Relaxed structures: Fm-3m CdO(100) on P63/mmc BN(0001)

6 cells of CdO(100) on 12 of BN(0001), with [01-3] along [11-20]; the film is strained by +2.4% and −4.4% in the plane and +1.6% along its normal. The learned potential PET-MAD placed the film on the substrate, for up to three pairs of terminations. DFT then relaxed up to 6 Å on each side of the interface, with the rest of the substrate held and the rest of the film rigid, and the same atoms of each slab alone.

The interface (72 B, 60 Cd, 72 N and 60 O atoms), relaxed in r2SCAN+rVV10:
264
Lattice="-7.5069 0 0 2.5023 -8.6682 0 0 0 56" pbc="T T F"
N -3.737 -7.946 7.539
N -1.235 -7.946 7.539
N 1.268 -7.946 7.539
B -4.988 -7.223 7.539
B -2.486 -7.223 7.539
B 0.017 -7.223 7.539
N -4.988 -5.779 7.539
N -2.486 -5.779 7.539
N 0.016 -5.779 7.539
B -3.737 -5.056 7.539
B -1.235 -5.056 7.539
B 1.268 -5.056 7.539
N -6.239 -3.611 7.539
N -3.737 -3.611 7.539
N -1.235 -3.611 7.539
B -4.988 -2.889 7.539
B -2.486 -2.889 7.539
B 0.017 -2.889 7.539
N -4.988 -1.444 7.539
N -2.486 -1.444 7.539
N 0.017 -1.444 7.539
B -6.239 -0.722 7.539
B -3.737 -0.722 7.539
B -1.235 -0.722 7.539
B -3.763 -7.955 10.862
B -1.261 -7.955 10.862
B 1.242 -7.955 10.862
N -5.014 -7.233 10.862
N -2.512 -7.233 10.862
N -0.01 -7.233 10.862
B -5.014 -5.788 10.862
B -2.512 -5.788 10.862
B -0.01 -5.788 10.862
N -3.763 -5.066 10.862
N -1.261 -5.066 10.862
N 1.241 -5.066 10.862
B -6.265 -3.621 10.862
B -3.763 -3.621 10.862
B -1.261 -3.621 10.862
N -5.014 -2.898 10.862
N -2.512 -2.898 10.862
N -0.01 -2.898 10.862
B -5.014 -1.454 10.862
B -2.512 -1.454 10.862
B -0.01 -1.454 10.862
N -6.266 -0.732 10.862
N -3.763 -0.732 10.862
N -1.261 -0.732 10.862
N -3.753 -7.946 14.231
N -1.251 -7.946 14.231
N 1.251 -7.946 14.231
B -5.005 -7.223 14.231
B -2.502 -7.223 14.231
B 0 -7.223 14.231
N -5.005 -5.779 14.231
N -2.502 -5.779 14.231
N 0 -5.779 14.231
B -3.753 -5.056 14.231
B -1.251 -5.056 14.231
B 1.251 -5.056 14.231
N -6.256 -3.612 14.231
N -3.753 -3.612 14.231
N -1.251 -3.612 14.231
B -5.005 -2.889 14.231
B -2.502 -2.889 14.231
B 0 -2.889 14.231
N -5.005 -1.445 14.231
N -2.502 -1.445 14.231
N 0 -1.445 14.231
B -6.256 -0.722 14.231
B -3.753 -0.722 14.231
B -1.251 -0.722 14.231
B -3.753 -7.946 17.467
B -1.251 -7.946 17.467
B 1.251 -7.946 17.467
N -5.005 -7.223 17.467
N -2.502 -7.223 17.467
N 0 -7.223 17.467
B -5.005 -5.779 17.467
B -2.502 -5.779 17.467
B 0 -5.779 17.467
N -3.753 -5.056 17.467
N -1.251 -5.056 17.467
N 1.251 -5.056 17.467
B -6.256 -3.612 17.467
B -3.753 -3.612 17.467
B -1.251 -3.612 17.467
N -5.005 -2.889 17.467
N -2.502 -2.889 17.467
N 0 -2.889 17.467
B -5.005 -1.445 17.467
B -2.502 -1.445 17.467
B 0 -1.445 17.467
N -6.256 -0.722 17.467
N -3.753 -0.722 17.467
N -1.251 -0.722 17.467
N -3.753 -7.944 20.766
N -1.25 -7.944 20.776
N 1.252 -7.943 20.778
B -5.004 -7.221 20.769
B -2.502 -7.222 20.767
B 0.001 -7.222 20.775
N -5.004 -5.776 20.77
N -2.502 -5.777 20.764
N 0.001 -5.776 20.774
B -3.752 -5.053 20.771
B -1.251 -5.054 20.772
B 1.252 -5.054 20.773
N -6.255 -3.61 20.783
N -3.753 -3.608 20.783
N -1.252 -3.609 20.778
B -5.004 -2.886 20.783
B -2.502 -2.885 20.783
B -0.001 -2.887 20.784
N -5.005 -1.442 20.784
N -2.502 -1.442 20.785
N -0.001 -1.443 20.78
B -6.256 -0.721 20.778
B -3.753 -0.721 20.786
B -1.252 -0.72 20.782
N -2.512 -7.215 23.945
N -1.263 -5.044 23.95
B -3.763 -7.939 23.962
N -5.014 -7.21 24.002
B -5.015 -5.769 24.018
B -2.51 -5.771 23.953
B -0.022 -5.774 24.027
N -3.765 -5.049 24.006
N -0.02 -2.873 24.017
N -6.27 -0.713 23.96
B -1.267 -7.956 24.06
N -0.012 -7.218 24.113
N 1.234 -5.042 24.102
B -6.277 -3.587 24.067
B -1.272 -3.597 24.087
B -5.006 -1.416 24.08
B -0.021 -1.426 24.093
B 1.25 -7.942 24.172
B -3.755 -3.609 24.192
N -5.017 -2.874 24.171
N -3.774 -0.707 24.217
N -2.508 -2.914 24.383
N -1.232 -0.699 24.385
B -2.539 -1.422 24.793
O -2.656 -1.373 26.345
Cd -2.04 -3.584 26.943
Cd -4.997 -2.148 26.947
Cd -0.318 -0.657 26.924
O -3.059 -8.64 27.045
Cd -0.779 -7.902 26.956
Cd -3.694 -6.458 27.004
O -1.417 -5.756 27.049
Cd 0.888 -5.021 26.984
O 1.529 -7.173 27.057
O -4.318 -4.284 27.059
O 0.235 -2.855 27.052
Cd -3.083 -8.632 29.346
O -0.765 -7.956 29.31
Cd -1.404 -5.739 29.347
O -2.049 -3.525 29.305
Cd 0.264 -2.849 29.344
O -4.903 -2.108 29.327
O -0.412 -0.701 29.32
Cd 1.519 -7.183 29.351
O -3.681 -6.461 29.382
O 0.87 -5.019 29.378
Cd -4.332 -4.296 29.353
Cd -2.655 -1.406 29.398
O -3.075 -8.629 31.712
Cd -0.781 -7.907 31.712
O 1.513 -7.184 31.712
Cd -3.7 -6.462 31.712
O -1.406 -5.74 31.712
Cd 0.887 -5.017 31.712
O -4.326 -4.295 31.712
Cd -2.032 -3.572 31.712
O 0.262 -2.85 31.712
Cd -4.951 -2.128 31.712
O -2.658 -1.405 31.712
Cd -0.364 -0.683 31.712
Cd -3.075 -8.629 34.102
O -0.781 -7.907 34.102
Cd 1.513 -7.184 34.102
O -3.7 -6.462 34.102
Cd -1.406 -5.74 34.102
O 0.887 -5.017 34.102
Cd -4.326 -4.295 34.102
O -2.032 -3.572 34.102
Cd 0.262 -2.85 34.102
O -4.951 -2.128 34.102
Cd -2.658 -1.405 34.102
O -0.364 -0.683 34.102
O -3.075 -8.629 36.492
Cd -0.781 -7.907 36.492
O 1.513 -7.184 36.492
Cd -3.7 -6.462 36.492
O -1.406 -5.74 36.492
Cd 0.887 -5.017 36.492
O -4.326 -4.295 36.492
Cd -2.032 -3.572 36.492
O 0.262 -2.85 36.492
Cd -4.951 -2.128 36.492
O -2.658 -1.405 36.492
Cd -0.364 -0.683 36.492
Cd -3.075 -8.629 38.882
O -0.781 -7.907 38.882
Cd 1.513 -7.184 38.882
O -3.7 -6.462 38.882
Cd -1.406 -5.74 38.882
O 0.887 -5.017 38.882
Cd -4.326 -4.295 38.882
O -2.032 -3.572 38.882
Cd 0.262 -2.85 38.882
O -4.951 -2.128 38.882
Cd -2.658 -1.405 38.882
O -0.364 -0.683 38.882
O -3.075 -8.629 41.271
Cd -0.781 -7.907 41.271
O 1.513 -7.184 41.271
Cd -3.7 -6.462 41.271
O -1.406 -5.74 41.271
Cd 0.887 -5.017 41.271
O -4.326 -4.295 41.271
Cd -2.032 -3.572 41.271
O 0.262 -2.85 41.271
Cd -4.951 -2.128 41.271
O -2.658 -1.405 41.271
Cd -0.364 -0.683 41.271
Cd -3.075 -8.629 43.661
O -0.781 -7.907 43.661
Cd 1.513 -7.184 43.661
O -3.7 -6.462 43.661
Cd -1.406 -5.74 43.661
O 0.887 -5.017 43.661
Cd -4.326 -4.295 43.661
O -2.032 -3.572 43.661
Cd 0.262 -2.85 43.661
O -4.951 -2.128 43.661
Cd -2.658 -1.405 43.661
O -0.364 -0.683 43.661
O -3.078 -8.632 46.025
Cd -0.78 -7.907 46.031
O 1.51 -7.188 46.025
Cd -3.699 -6.463 46.031
O -1.409 -5.743 46.025
Cd 0.888 -5.018 46.031
O -4.329 -4.298 46.025
Cd -2.031 -3.573 46.031
O 0.259 -2.853 46.025
Cd -4.95 -2.128 46.031
O -2.66 -1.409 46.025
Cd -0.363 -0.684 46.031
Cd -3.072 -8.629 48.388
O -0.782 -7.908 48.387
Cd 1.516 -7.184 48.388
O -3.701 -6.463 48.387
Cd -1.404 -5.739 48.388
O 0.886 -5.019 48.387
Cd -4.323 -4.295 48.388
O -2.033 -3.574 48.387
Cd 0.264 -2.85 48.388
O -4.952 -2.129 48.387
Cd -2.655 -1.405 48.388
O -0.365 -0.684 48.387

The strained slab of Fm-3m CdO(100) alone (60 Cd and 60 O atoms), relaxed in r2SCAN+rVV10:
120
Lattice="-7.5069 0 0 2.5023 -8.6682 0 0 0 34.56" pbc="T T F"
O -3.068 -8.631 6.573
Cd -0.773 -7.908 6.587
O 1.52 -7.186 6.573
Cd -3.692 -6.464 6.587
O -1.4 -5.742 6.573
Cd 0.895 -5.019 6.587
O -4.319 -4.296 6.573
Cd -2.024 -3.574 6.587
O 0.269 -2.852 6.573
Cd -4.944 -2.13 6.587
O -2.65 -1.407 6.573
Cd -0.356 -0.685 6.587
Cd -3.067 -8.631 8.938
O -0.774 -7.908 8.938
Cd 1.521 -7.186 8.938
O -3.693 -6.464 8.938
Cd -1.399 -5.741 8.938
O 0.894 -5.019 8.938
Cd -4.318 -4.297 8.938
O -2.025 -3.574 8.938
Cd 0.269 -2.852 8.938
O -4.944 -2.13 8.938
Cd -2.65 -1.407 8.938
O -0.357 -0.685 8.938
O -3.067 -8.631 11.303
Cd -0.773 -7.908 11.303
O 1.521 -7.186 11.303
Cd -3.692 -6.464 11.303
O -1.399 -5.741 11.303
Cd 0.895 -5.019 11.303
O -4.318 -4.297 11.303
Cd -2.024 -3.574 11.303
O 0.27 -2.852 11.303
Cd -4.943 -2.13 11.303
O -2.65 -1.407 11.303
Cd -0.356 -0.685 11.303
Cd -3.067 -8.631 13.692
O -0.773 -7.908 13.692
Cd 1.521 -7.186 13.692
O -3.692 -6.464 13.692
Cd -1.399 -5.741 13.692
O 0.895 -5.019 13.692
Cd -4.318 -4.297 13.692
O -2.024 -3.574 13.692
Cd 0.27 -2.852 13.692
O -4.943 -2.13 13.692
Cd -2.65 -1.407 13.692
O -0.356 -0.685 13.692
O -3.067 -8.631 16.082
Cd -0.773 -7.908 16.082
O 1.521 -7.186 16.082
Cd -3.692 -6.464 16.082
O -1.399 -5.741 16.082
Cd 0.895 -5.019 16.082
O -4.318 -4.297 16.082
Cd -2.024 -3.574 16.082
O 0.27 -2.852 16.082
Cd -4.943 -2.13 16.082
O -2.65 -1.407 16.082
Cd -0.356 -0.685 16.082
Cd -3.067 -8.631 18.472
O -0.773 -7.908 18.472
Cd 1.521 -7.186 18.472
O -3.692 -6.464 18.472
Cd -1.399 -5.741 18.472
O 0.895 -5.019 18.472
Cd -4.318 -4.297 18.472
O -2.024 -3.574 18.472
Cd 0.27 -2.852 18.472
O -4.943 -2.13 18.472
Cd -2.65 -1.407 18.472
O -0.356 -0.685 18.472
O -3.067 -8.631 20.861
Cd -0.773 -7.908 20.861
O 1.521 -7.186 20.861
Cd -3.692 -6.464 20.861
O -1.399 -5.741 20.861
Cd 0.895 -5.019 20.861
O -4.318 -4.297 20.861
Cd -2.024 -3.574 20.861
O 0.27 -2.852 20.861
Cd -4.943 -2.13 20.861
O -2.65 -1.407 20.861
Cd -0.356 -0.685 20.861
Cd -3.067 -8.631 23.251
O -0.773 -7.908 23.251
Cd 1.521 -7.186 23.251
O -3.692 -6.464 23.251
Cd -1.399 -5.741 23.251
O 0.895 -5.019 23.251
Cd -4.318 -4.297 23.251
O -2.024 -3.574 23.251
Cd 0.27 -2.852 23.251
O -4.943 -2.13 23.251
Cd -2.65 -1.407 23.251
O -0.356 -0.685 23.251
O -3.07 -8.634 25.615
Cd -0.772 -7.909 25.621
O 1.518 -7.189 25.615
Cd -3.691 -6.464 25.621
O -1.401 -5.745 25.615
Cd 0.896 -5.02 25.621
O -4.321 -4.3 25.615
Cd -2.023 -3.575 25.621
O 0.267 -2.855 25.615
Cd -4.942 -2.13 25.621
O -2.653 -1.411 25.615
Cd -0.355 -0.686 25.621
Cd -3.064 -8.63 27.978
O -0.774 -7.91 27.977
Cd 1.523 -7.186 27.978
O -3.693 -6.465 27.977
Cd -1.396 -5.741 27.978
O 0.894 -5.02 27.977
Cd -4.315 -4.296 27.978
O -2.025 -3.576 27.977
Cd 0.272 -2.852 27.978
O -4.944 -2.131 27.977
Cd -2.647 -1.407 27.978
O -0.357 -0.686 27.977
